Relaxed surfaces of MoSi2 (Pnma)

Miller indices refer to the conventional cell with roughly a = 6.1 Å, b = 3.3 Å, c = 8.3 Å. A slab's termination, or an adsorbate's site, needn't be the most stable one. Unless it was free, the lattice is the bulk crystal's, which may come from another functional.

A (101) slab (12 Mo and 24 Si atoms), relaxed in r2SCAN:
36
Lattice="3.3332 0 0 0 10.3323 0 0 0 28.5592" pbc="T T F"
Si 0.833 0.573 7.229
Mo 2.5 8.971 7.422
Si 0.833 7.098 7.679
Si 2.5 3.85 8.659
Mo 2.5 1.278 9.002
Si 0.833 9.563 9.246
Si 2.5 7.504 9.581
Mo 0.833 5.463 9.718
Si 0.833 2.762 10.26
Si 2.5 10.129 11.011
Si 2.5 4.438 11.328
Mo 0.833 8.274 11.485
Mo 2.5 2.066 12.196
Si 0.833 5.897 12.281
Si 0.833 0.229 12.697
Si 2.5 7.521 13.365
Mo 2.5 4.865 13.887
Si 0.833 2.834 14.006
Si 2.5 0.708 14.554
Mo 0.833 9.01 14.673
Si 0.833 6.354 15.194
Si 2.5 3.314 15.862
Si 2.5 7.978 16.278
Mo 0.833 1.476 16.364
Mo 2.5 5.601 17.074
Si 0.833 9.437 17.231
Si 0.833 3.746 17.548
Si 2.5 0.78 18.299
Mo 2.5 8.412 18.842
Si 0.833 6.371 18.978
Si 2.5 4.311 19.314
Mo 0.833 2.264 19.557
Si 0.833 10.025 19.9
Si 2.5 6.777 20.88
Mo 0.833 4.904 21.137
Si 2.5 2.97 21.33

A (100) slab (8 Mo and 16 Si atoms), relaxed in r2SCAN:
24
Lattice="3.3332 0 0 0 8.3757 0 0 0 25.8708" pbc="T T F"
Si 0.833 0.937 7.438
Si 0.833 4.538 7.72
Mo 2.5 2.74 8.408
Mo 0.833 6.932 8.48
Si 2.5 0.318 9.09
Si 2.5 5.239 9.476
Si 0.833 3.178 10.3
Si 0.833 8.057 10.737
Mo 2.5 1.471 11.417
Mo 0.833 5.656 11.444
Si 2.5 3.879 12.11
Si 2.5 7.368 12.531
Si 0.833 1.008 13.34
Si 0.833 4.497 13.761
Mo 2.5 2.72 14.426
Mo 0.833 6.905 14.453
Si 2.5 0.318 15.134
Si 2.5 5.198 15.571
Si 0.833 3.137 16.394
Si 0.833 8.057 16.781
Mo 2.5 1.444 17.391
Mo 0.833 5.636 17.463
Si 2.5 3.838 18.15
Si 2.5 7.439 18.433

A (103) slab (20 Mo and 40 Si atoms), relaxed in r2SCAN with the first 24 atoms held:
60
Lattice="3.3332 0 0 0 19.9896 0 0 0 27.8882" pbc="T T F"
Mo 2.5 1.976 11.61
Mo 2.5 5.257 11.719
Si 2.5 19.378 11.675
Si 2.5 16.45 11.786
Si 0.833 7.19 12.125
Si 2.5 9.122 12.243
Si 0.833 10.868 12.36
Si 2.5 12.799 12.478
Si 0.833 3.539 12.817
Si 0.833 0.611 12.928
Mo 0.833 14.732 12.884
Mo 0.833 18.013 12.993
Mo 2.5 7.47 14.145
Si 2.5 4.882 14.21
Si 2.5 1.954 14.321
Mo 2.5 10.751 14.254
Si 0.833 12.684 14.66
Si 2.5 14.615 14.778
Si 0.833 16.361 14.895
Si 2.5 18.293 15.013
Mo 0.833 0.236 15.419
Si 0.833 9.033 15.352
Mo 0.833 3.517 15.528
Si 0.833 6.105 15.463
Si 2.5 1.754 7.671
Mo 0.833 3.56 7.886
Si 0.833 18.172 8.01
Si 2.5 13.911 9.012
Mo 2.5 16.53 9.115
Mo 2.5 19.641 9.198
Si 0.833 1.635 9.578
Si 2.5 10.998 9.623
Si 2.5 3.596 9.685
Si 0.833 5.366 9.657
Si 2.5 7.29 10.098
Mo 0.833 9.251 10.375
Si 0.833 15.088 10.35
Si 0.833 18.007 10.415
Mo 0.833 12.576 10.493
Si 2.5 7.466 16.72
Mo 2.5 12.93 16.711
Si 2.5 10.374 16.773
Mo 2.5 16.258 16.772
Si 0.833 18.18 17.178
Si 2.5 0.13 17.313
Si 0.833 1.887 17.418
Si 2.5 3.865 17.552
Mo 0.833 5.798 17.936
Si 0.833 14.564 17.887
Mo 0.833 8.929 18.012
Si 0.833 11.523 18.162
Si 2.5 7.284 19.12
Mo 2.5 18.445 19.172
Mo 2.5 1.804 19.299
Si 2.5 13.169 19.29
Si 2.5 15.92 19.311
Si 0.833 3.76 19.509
Si 0.833 0.044 20.001
Mo 0.833 14.54 20.473
Si 0.833 17.089 20.633
